Relaxed structures: I41/amd Sn(100) on Fdd2 Au2O3(100)

4 cells of Sn(100) on 3 of Au2O3(100), with [012] along [01-3]; the film is strained by +0.9% and −1.1% in the plane and +0.4% along its normal. The learned potential PET-MAD placed the film on the substrate, for up to three pairs of terminations. DFT then relaxed up to 6 Å on each side of the interface, with the rest of the substrate held and the rest of the film rigid, and the same atoms of each slab alone.

The interface (Au54O81Sn32), relaxed in r2SCAN+rVV10:
167
Lattice="5.7702 6.4309 0 -5.7702 6.4309 0 0 0 48" pbc="T T F"
Au 0.399 2.209 7.375
Au -1.524 8.64 7.375
Au 2.323 8.64 7.375
O -3.223 4.189 7.585
O 0.624 4.189 7.585
O -1.299 10.619 7.585
O 0.195 0.242 7.726
O -1.728 6.673 7.726
O 2.118 6.673 7.726
O -1.527 2.204 7.922
O -3.45 8.634 7.922
O 0.397 8.634 7.922
Au -1.886 3.916 9.049
Au 1.961 3.916 9.049
Au 0.037 10.347 9.049
Au -3.009 6.988 9.184
Au 0.838 6.988 9.184
Au 4.685 6.988 9.184
O -2.403 5.416 10.243
O 1.444 5.416 10.243
O -0.48 11.847 10.243
O -0.659 3.251 10.473
O -2.583 9.681 10.473
O 1.264 9.681 10.473
O -4.373 7.491 10.657
O -0.526 7.491 10.657
O 3.32 7.491 10.657
Au -4.85 5.862 11.705
Au -1.003 5.862 11.705
Au 2.844 5.862 11.705
Au -1.935 2.636 11.838
Au 1.911 2.636 11.838
Au -0.012 9.067 11.838
O -1.442 4.274 12.894
O 2.405 4.274 12.894
O 0.482 10.705 12.894
O -3.586 6.431 13.086
O 0.26 6.431 13.086
O 4.107 6.431 13.086
O 0.482 2.157 13.278
O -1.441 8.588 13.278
O 2.405 8.588 13.278
Au -0.022 3.803 14.32
Au -1.945 10.234 14.32
Au 1.902 10.234 14.32
Au -4.83 7.019 14.487
Au -0.983 7.019 14.487
Au 2.864 7.019 14.487
O -4.327 5.373 15.53
O -0.48 5.373 15.53
O 3.367 5.372 15.53
O -2.625 3.215 15.721
O 1.222 3.215 15.721
O -0.701 9.646 15.721
O -0.48 1.058 15.913
O -2.403 7.489 15.913
O 1.444 7.489 15.913
Au -2.907 5.843 16.956
Au 0.94 5.843 16.956
Au 4.787 5.843 16.956
Au -0.022 2.628 17.122
Au -1.945 9.059 17.122
Au 1.902 9.059 17.122
O -3.365 4.274 18.165
O 0.482 4.274 18.165
O -1.441 10.705 18.165
O -5.51 6.431 18.357
O -1.663 6.431 18.357
O 2.184 6.431 18.357
O -1.442 2.157 18.549
O -3.365 8.588 18.549
O 0.482 8.588 18.549
Au -1.945 3.803 19.591
Au 1.902 3.803 19.591
Au -0.021 10.234 19.591
Au -2.907 7.019 19.758
Au 0.94 7.019 19.758
Au 4.787 7.018 19.758
O -2.403 5.373 20.801
O 1.444 5.373 20.801
O -0.48 11.803 20.801
O -0.701 3.215 20.992
O -2.625 9.646 20.992
O 1.222 9.646 20.992
O -4.327 7.489 21.184
O -0.48 7.489 21.184
O 3.367 7.489 21.184
Au -4.83 5.843 22.227
Au -0.983 5.843 22.227
Au 2.864 5.843 22.227
Au -1.945 2.628 22.393
Au 1.902 2.628 22.393
Au -0.022 9.059 22.393
O -1.442 4.274 23.436
O 2.405 4.274 23.436
O 0.482 10.705 23.436
O -3.586 6.431 23.628
O 0.26 6.431 23.628
O 4.107 6.431 23.628
O 0.482 2.157 23.82
O -1.441 8.588 23.82
O 2.405 8.588 23.82
Au -0.029 3.801 24.823
Au -1.989 10.216 24.877
Au 1.933 10.229 24.866
Au -4.783 6.998 25.042
Au -0.979 7.029 25.033
Au 2.839 7.013 25.007
O -0.503 5.36 26.024
O 3.285 5.381 26.047
O -4.228 5.371 26.103
O -2.579 3.15 26.226
O 1.191 3.249 26.222
O -0.878 9.622 26.375
O -0.395 0.943 26.472
O 1.421 7.441 26.452
O -2.37 7.406 26.566
Au 4.721 5.734 27.451
Au 0.829 5.787 27.49
Au -0.046 2.58 27.592
Au -2.82 5.761 27.626
Au 1.899 9.031 27.605
Au -2.198 9.026 27.725
O 0.261 4.237 28.628
O 3.817 4.367 28.637
O -3.21 4.113 28.694
O 0.283 12.256 28.905
O 0.418 8.853 28.974
O 1.779 6.424 29.142
O -1.062 1.849 29.207
O -3.496 8.461 29.227
O -1.652 6.293 29.261
Sn 0.622 0.996 30.075
Sn 0.118 7.265 30.13
Sn 3.36 5.634 30.206
Au 1.089 10.598 30.444
Au -1.511 3.499 30.603
Au 1.508 3.661 30.611
Sn -2.609 5.958 31.113
Sn 2.36 8.933 32.292
Sn -2.688 8.828 32.42
Sn -0.462 10.776 32.535
Sn 0.002 4.366 32.642
Sn -3.027 4 34.904
Sn -0.259 2.603 34.979
Sn 2.622 3.996 35.047
Sn -0.276 6.098 34.986
Sn -3.174 7.191 34.982
Sn 2.676 7.162 34.953
Sn -0.089 9.102 34.999
Sn -0.233 12.43 34.954
Sn -0.218 2.089 37.988
Sn -3.097 4.491 37.989
Sn 2.673 4.491 37.989
Sn -0.218 5.304 37.988
Sn -3.097 7.706 37.989
Sn 2.673 7.706 37.989
Sn -0.218 8.52 37.988
Sn -0.218 11.735 37.988
Sn -0.223 2.839 40.883
Sn -3.108 3.766 40.891
Sn 2.662 3.766 40.891
Sn -0.223 6.054 40.883
Sn -3.108 6.982 40.891
Sn 2.662 6.982 40.891
Sn -0.223 9.27 40.883
Sn -0.223 12.485 40.883

The strained slab of I41/amd Sn(100) alone (Sn32), relaxed in r2SCAN+rVV10:
32
Lattice="5.7702 6.4309 0 -5.7702 6.4309 0 0 0 22.4" pbc="T T F"
Sn -0.25 2.246 6.685
Sn -3.137 4.21 6.69
Sn 2.633 4.21 6.69
Sn -0.252 5.459 6.685
Sn -3.136 7.423 6.69
Sn 2.635 7.423 6.69
Sn -0.25 8.676 6.685
Sn -0.252 11.89 6.685
Sn -0.253 2.629 9.671
Sn -3.138 3.79 9.675
Sn 2.632 3.79 9.675
Sn -0.252 5.843 9.671
Sn -3.138 7.005 9.674
Sn 2.632 7.005 9.675
Sn -0.253 9.06 9.671
Sn -0.252 12.274 9.671
Sn -0.255 2.008 12.664
Sn -3.134 4.41 12.665
Sn 2.636 4.41 12.665
Sn -0.255 5.224 12.664
Sn -3.134 7.625 12.665
Sn 2.636 7.625 12.665
Sn -0.255 8.439 12.664
Sn -0.255 11.655 12.664
Sn -0.26 2.758 15.559
Sn -3.145 3.686 15.567
Sn 2.625 3.685 15.567
Sn -0.26 5.974 15.559
Sn -3.145 6.901 15.567
Sn 2.625 6.901 15.567
Sn -0.26 9.189 15.559
Sn -0.26 12.405 15.559
